Relaxed structures: Cm InGa3N4(010) [wurtzite (11-20)] on Cmce P(010)

2 cells of InGa3N4(010) on 8 of P(010), with [001] along [10-1]; the film is strained by +1.2% and −3.8% in the plane and +1.1% along its normal. The learned potential PET-MAD placed the film on the substrate, for up to three pairs of terminations. DFT then relaxed up to 6 Å on each side of the interface, with the rest of the substrate held and the rest of the film rigid, and the same atoms of each slab alone.

The strained slab of Cm InGa3N4(010) [wurtzite (11-20)] alone (84 Ga, 28 In and 112 N atoms), relaxed in r2SCAN+rVV10:
224
Lattice="3.2871 4.4837 0 -16.4357 13.451 0 0 0 35.84" pbc="T T F"
N -0.259 5.784 7
N -8.477 12.51 7
In -5.89 5.57 7.137
In -14.108 12.296 7.137
N -4.268 4.339 7.245
N -4.396 9.016 7.189
N -12.486 11.064 7.245
N -12.614 15.741 7.189
N -0.394 0.985 7.368
Ga -1.905 2.044 7.429
N -8.612 7.71 7.368
Ga -10.123 8.77 7.429
Ga 2.615 3.632 7.534
Ga -1.502 7.056 7.48
Ga -5.603 10.357 7.534
Ga -9.72 13.781 7.48
In -0.212 4.531 8.712
N -5.94 6.944 8.744
In -8.43 11.257 8.712
N -14.158 13.67 8.744
Ga -4.309 7.928 8.796
Ga -12.527 14.653 8.796
Ga 0.735 1.367 8.873
N 1.397 3.175 8.931
N -1.915 3.333 8.863
Ga -3.317 4.707 8.853
N -2.789 6.631 8.873
Ga -7.483 8.093 8.873
N -6.821 9.901 8.931
N -10.133 10.058 8.863
Ga -11.535 11.433 8.853
N -11.007 13.356 8.873
N -0.219 5.786 10.448
N -8.437 12.512 10.448
N -0.322 0.992 10.534
Ga -1.86 2.267 10.518
Ga 2.443 3.547 10.542
N -4.297 4.312 10.521
In -5.906 5.693 10.458
Ga -1.729 6.977 10.535
N -8.54 7.717 10.534
N -4.338 8.946 10.495
Ga -10.078 8.993 10.518
Ga -5.775 10.273 10.542
N -12.514 11.037 10.521
In -14.124 12.419 10.458
Ga -9.947 13.703 10.535
N -12.556 15.672 10.495
Ga 0.716 1.356 12.146
N 1.458 3.171 12.146
N -1.871 3.34 12.146
In -0.15 4.548 12.146
Ga -3.311 4.658 12.146
N -2.797 6.601 12.146
N -5.96 6.943 12.146
Ga -4.316 7.898 12.146
Ga -7.502 8.081 12.146
N -6.76 9.896 12.146
N -10.088 10.066 12.146
In -8.368 11.274 12.146
Ga -11.529 11.383 12.146
N -11.015 13.326 12.146
N -14.178 13.668 12.146
Ga -12.534 14.623 12.146
N -0.332 0.996 13.796
Ga -1.851 2.293 13.796
Ga 2.441 3.537 13.796
N -4.294 4.292 13.796
In -5.903 5.669 13.796
N -0.207 5.822 13.796
Ga -1.749 6.96 13.796
N -8.55 7.722 13.796
N -4.336 8.945 13.796
Ga -10.069 9.018 13.796
Ga -5.777 10.263 13.796
N -12.512 11.017 13.796
In -14.12 12.395 13.796
N -8.425 12.547 13.796
Ga -9.967 13.686 13.796
N -12.554 15.67 13.796
Ga 0.716 1.356 15.446
N 1.458 3.171 15.446
N -1.871 3.34 15.446
In -0.15 4.548 15.446
Ga -3.311 4.658 15.446
N -2.797 6.601 15.446
N -5.96 6.943 15.446
Ga -4.316 7.898 15.446
Ga -7.502 8.081 15.446
N -6.76 9.896 15.446
N -10.088 10.066 15.446
In -8.368 11.274 15.446
Ga -11.529 11.383 15.446
N -11.015 13.326 15.446
N -14.178 13.668 15.446
Ga -12.534 14.623 15.446
N -0.332 0.996 17.096
Ga -1.851 2.293 17.096
Ga 2.441 3.537 17.096
N -4.294 4.292 17.096
In -5.903 5.669 17.096
N -0.207 5.822 17.096
Ga -1.749 6.96 17.096
N -8.55 7.722 17.096
N -4.336 8.945 17.096
Ga -10.069 9.018 17.096
Ga -5.777 10.263 17.096
N -12.512 11.017 17.096
In -14.12 12.395 17.096
N -8.425 12.547 17.096
Ga -9.967 13.686 17.096
N -12.554 15.67 17.096
Ga 0.716 1.356 18.746
N 1.458 3.171 18.746
N -1.871 3.34 18.746
In -0.15 4.548 18.746
Ga -3.311 4.658 18.746
N -2.797 6.601 18.746
N -5.96 6.943 18.746
Ga -4.316 7.898 18.746
Ga -7.502 8.081 18.746
N -6.76 9.896 18.746
N -10.088 10.066 18.746
In -8.368 11.274 18.746
Ga -11.529 11.383 18.746
N -11.015 13.326 18.746
N -14.178 13.668 18.746
Ga -12.534 14.623 18.746
N -0.332 0.996 20.396
Ga -1.851 2.293 20.396
Ga 2.441 3.537 20.395
N -4.294 4.292 20.396
In -5.903 5.669 20.395
N -0.207 5.822 20.395
Ga -1.749 6.96 20.395
N -8.55 7.722 20.396
N -4.336 8.945 20.395
Ga -10.069 9.018 20.396
Ga -5.777 10.263 20.395
N -12.512 11.017 20.396
In -14.12 12.395 20.395
N -8.425 12.547 20.395
Ga -9.967 13.686 20.395
N -12.554 15.67 20.395
Ga 0.716 1.356 22.045
N 1.458 3.171 22.046
N -1.871 3.34 22.045
In -0.15 4.548 22.045
Ga -3.311 4.658 22.045
N -2.797 6.601 22.046
N -5.96 6.943 22.046
Ga -4.316 7.898 22.046
Ga -7.502 8.081 22.045
N -6.76 9.896 22.046
N -10.088 10.066 22.045
In -8.368 11.274 22.045
Ga -11.529 11.383 22.045
N -11.015 13.326 22.046
N -14.178 13.668 22.046
Ga -12.534 14.623 22.046
N -0.332 0.996 23.696
Ga -1.851 2.293 23.695
Ga 2.441 3.537 23.695
N -4.294 4.292 23.695
In -5.903 5.669 23.695
N -0.207 5.822 23.695
Ga -1.749 6.96 23.695
N -8.55 7.722 23.696
N -4.336 8.945 23.695
Ga -10.069 9.018 23.695
Ga -5.777 10.263 23.695
N -12.512 11.017 23.695
In -14.12 12.395 23.695
N -8.425 12.547 23.695
Ga -9.967 13.686 23.695
N -12.554 15.67 23.695
Ga 0.733 1.372 25.306
N 1.46 3.189 25.327
Ga -3.307 4.669 25.298
N -2.787 6.596 25.311
Ga -4.322 7.872 25.321
Ga -7.485 8.097 25.306
N -6.758 9.915 25.327
Ga -11.525 11.394 25.298
N -11.004 13.321 25.311
Ga -12.54 14.597 25.321
N -1.872 3.341 25.351
In -0.152 4.571 25.375
N -5.972 6.91 25.391
N -10.09 10.067 25.351
In -8.37 11.296 25.375
N -14.19 13.636 25.391
N -4.351 4.296 26.912
N -12.569 11.022 26.912
N -0.324 1.028 26.976
Ga -1.848 2.327 27.049
Ga 2.437 3.581 26.994
Ga -1.733 6.973 26.969
N -8.542 7.754 26.976
N -4.378 8.934 26.978
Ga -10.066 9.053 27.049
Ga -5.781 10.306 26.994
Ga -9.951 13.698 26.969
N -12.596 15.659 26.978
In -5.963 5.652 27.121
N -0.19 5.823 27.088
In -14.181 12.378 27.121
N -8.408 12.548 27.088
Ga -3.146 4.76 28.315
Ga -11.364 11.486 28.315
Ga 0.959 1.45 28.364
Ga -4.373 7.647 28.406
Ga -7.259 8.176 28.364
Ga -12.591 14.372 28.406
N -2.858 6.596 28.481
N -11.075 13.321 28.481
N 1.489 3.216 28.609
N -6.729 9.941 28.609
N -1.948 3.409 28.666
In -0.145 4.43 28.675
N -10.166 10.134 28.666
In -8.363 11.155 28.675
N -6.013 6.901 28.832
N -14.231 13.626 28.832
